Relaxed structures: P6/mmm TaB2(0001) on R-3m Sr3V2O8(0001)

3 cells of TaB2(0001) on 1 of Sr3V2O8(0001), with [01-10] along [1-210]; the film is strained by +4.5% and +4.5% in the plane and −2.4% along its normal. The learned potential PET-MAD placed the film on the substrate, for up to three pairs of terminations. DFT then relaxed up to 6 Å on each side of the interface, with the rest of the substrate held and the rest of the film rigid, and the same atoms of each slab alone.

The interface (24 B, 24 O, 9 Sr, 12 Ta and 6 V atoms), relaxed in r2SCAN+rVV10:
75
Lattice="5.5787 0 0 -2.7894 4.8313 0 0 0 46.08" pbc="T T F"
Sr 5.482 0.011 6.866
O 2.416 0.122 7.107
O 4.235 2.178 7.295
O 1.511 2.726 7.495
V 2.739 1.606 7.878
O -2.598 4.674 9.146
Sr -0.165 3.414 9.283
O 2.885 1.289 9.552
V 5.573 0.002 10.824
O -0.07 1.635 11.319
O 1.397 3.991 11.356
O -1.423 4.078 11.491
Sr 2.789 1.61 11.963
Sr 0 3.221 13.384
O 1.395 0.806 13.982
O 4.183 0.806 13.982
O 2.789 3.22 13.982
V 0 0 14.567
O 0 3.221 15.794
Sr 2.789 1.61 16.029
O 0 0 16.265
V 0 3.221 17.492
O 2.789 0.001 18.077
O 1.395 2.415 18.077
O 4.183 2.415 18.077
Sr 0 0 18.675
Sr 2.789 1.61 20.095
O 0.274 1.666 20.543
O -1.578 3.781 20.806
O 1.213 4.331 20.841
V -0.018 3.196 21.278
Sr 0.033 0.267 22.71
O -0.005 2.768 22.917
O 2.409 0.945 23.418
O 3.005 3.568 24.559
V 2.58 1.92 24.851
Sr -0.165 3.727 25.104
O 3.669 1.022 25.897
O 1.166 1.844 25.881
Ta 3.833 0.695 27.945
Ta 1.047 2.283 27.965
Ta -1.773 3.935 28.103
B 0.1 0.711 29.481
B 1.976 0.699 29.468
B -0.813 2.311 29.459
B 2.891 2.305 29.464
B 0.113 3.917 29.475
B 1.944 3.918 29.49
Ta 3.821 0.712 31.109
Ta 1.041 2.308 31.113
Ta -1.758 3.921 31.132
B 0.105 0.703 32.708
B 1.964 0.703 32.708
B -0.825 2.313 32.708
B 2.894 2.313 32.708
B 0.105 3.924 32.708
B 1.964 3.924 32.708
Ta 3.824 0.703 34.324
Ta 1.034 2.313 34.324
Ta -1.755 3.924 34.324
B 0.105 0.702 35.919
B 1.963 0.702 35.918
B -0.826 2.313 35.918
B 2.894 2.313 35.919
B 0.105 3.923 35.919
B 1.963 3.923 35.918
Ta 3.823 0.699 37.513
Ta 1.033 2.309 37.513
Ta -1.756 3.92 37.513
B 0.104 0.702 39.082
B 1.963 0.7 39.079
B -0.826 2.31 39.079
B 2.893 2.312 39.082
B 0.104 3.923 39.082
B 1.963 3.92 39.079

The strained slab of P6/mmm TaB2(0001) alone (24 B and 12 Ta atoms), relaxed in r2SCAN+rVV10:
36
Lattice="5.5787 0 0 -2.7894 4.8313 0 0 0 25.6" pbc="T T F"
Ta 3.864 0.698 7.311
Ta 1.075 2.309 7.311
Ta -1.714 3.919 7.311
B 0.145 0.698 8.739
B 2.005 0.699 8.739
B -0.784 2.309 8.739
B 2.935 2.308 8.739
B 0.145 3.919 8.739
B 2.005 3.92 8.739
Ta 3.865 0.699 10.38
Ta 1.075 2.309 10.38
Ta -1.714 3.919 10.38
B 0.146 0.698 11.98
B 2.005 0.698 11.98
B -0.784 2.309 11.98
B 2.935 2.309 11.98
B 0.146 3.919 11.98
B 2.005 3.919 11.98
Ta 3.865 0.698 13.595
Ta 1.075 2.309 13.595
Ta -1.714 3.919 13.595
B 0.145 0.698 15.19
B 2.004 0.698 15.19
B -0.785 2.308 15.19
B 2.935 2.308 15.19
B 0.145 3.919 15.19
B 2.004 3.918 15.19
Ta 3.864 0.694 16.785
Ta 1.074 2.305 16.785
Ta -1.715 3.915 16.785
B 0.145 0.698 18.354
B 2.004 0.695 18.35
B -0.785 2.305 18.35
B 2.934 2.308 18.354
B 0.145 3.918 18.354
B 2.004 3.916 18.35

The interface (24 B, 24 O, 9 Sr, 12 Ta and 6 V atoms), relaxed in r2SCAN+rVV10:
75
Lattice="5.5787 0 0 -2.7894 4.8313 0 0 0 46.08" pbc="T T F"
Sr 5.482 0.011 6.966
O 2.416 0.122 7.208
O 4.235 2.178 7.396
O 1.511 2.726 7.596
V 2.739 1.606 7.979
O -2.598 4.674 9.246
Sr -0.165 3.414 9.384
O 2.885 1.289 9.652
V 5.573 0.002 10.924
O -0.07 1.635 11.419
O 1.397 3.991 11.456
O -1.423 4.078 11.591
Sr 2.789 1.61 12.064
Sr 0 3.221 13.484
O 1.395 0.806 14.082
O 4.183 0.806 14.082
O 2.789 3.22 14.082
V 0 0 14.667
O 0 3.221 15.894
Sr 2.789 1.61 16.13
O 0 0 16.366
V 0 3.221 17.593
O 2.789 0.001 18.178
O 1.395 2.415 18.178
O 4.183 2.415 18.178
Sr 0 0 18.776
Sr 2.789 1.61 20.196
O 0.061 1.651 20.672
O -1.449 3.965 20.806
O 1.358 4.121 20.84
V -0.006 3.219 21.336
O 2.565 1.354 22.609
Sr 0.072 0.225 22.863
O -0.04 2.97 23.014
V 2.76 1.645 24.286
O 3.082 3.274 24.663
O 4.028 0.664 24.863
O 1.323 1.144 25.06
Sr -0.038 3.309 25.323
B 1.853 0.08 28.004
B 3.675 0.082 27.996
B -0.94 1.753 28.005
B 0.886 1.752 27.998
B -1.854 3.33 27.999
B 1.8 3.334 28.006
Ta -0.025 0.113 29.587
Ta 2.76 1.722 29.59
Ta -0.027 3.332 29.678
B 1.833 0.119 31.18
B 3.694 0.115 31.177
B -0.959 1.719 31.179
B 0.903 1.713 31.179
B -1.895 3.329 31.179
B 1.841 3.336 31.18
Ta -0.027 0.111 32.78
Ta 2.762 1.722 32.78
Ta -0.027 3.332 32.78
B 1.833 0.111 34.395
B 3.692 0.111 34.395
B -0.957 1.722 34.395
B 0.903 1.722 34.395
B -1.887 3.332 34.395
B 1.833 3.332 34.395
Ta -0.028 0.109 35.985
Ta 2.762 1.719 35.985
Ta -0.027 3.33 35.985
B 1.832 0.109 37.646
B 3.689 0.11 37.647
B -0.958 1.72 37.646
B 0.9 1.72 37.647
B -1.89 3.331 37.647
B 1.832 3.33 37.646
Ta -0.029 0.109 39.127
Ta 2.76 1.719 39.127
Ta -0.029 3.33 39.127

The strained slab of P6/mmm TaB2(0001) alone (24 B and 12 Ta atoms), relaxed in r2SCAN+rVV10:
36
Lattice="5.5787 0 0 -2.7894 4.8313 0 0 0 25.6" pbc="T T F"
B 1.835 0.115 7.23
B 3.694 0.113 7.23
B -0.954 1.725 7.23
B 0.904 1.723 7.23
B -1.885 3.334 7.23
B 1.835 3.335 7.23
Ta -0.025 0.114 8.846
Ta 2.764 1.724 8.846
Ta -0.025 3.335 8.846
B 1.836 0.117 10.406
B 3.692 0.111 10.406
B -0.953 1.727 10.406
B 0.903 1.721 10.406
B -1.886 3.331 10.406
B 1.836 3.338 10.406
Ta -0.025 0.114 12.006
Ta 2.764 1.724 12.006
Ta -0.025 3.335 12.006
B 1.835 0.114 13.621
B 3.694 0.114 13.621
B -0.955 1.724 13.621
B 0.905 1.724 13.621
B -1.885 3.335 13.621
B 1.835 3.335 13.621
Ta -0.026 0.111 15.211
Ta 2.764 1.722 15.211
Ta -0.025 3.332 15.211
B 1.834 0.112 16.873
B 3.691 0.112 16.873
B -0.956 1.722 16.873
B 0.902 1.723 16.873
B -1.888 3.333 16.873
B 1.834 3.332 16.873
Ta -0.027 0.111 18.354
Ta 2.762 1.722 18.354
Ta -0.027 3.332 18.354
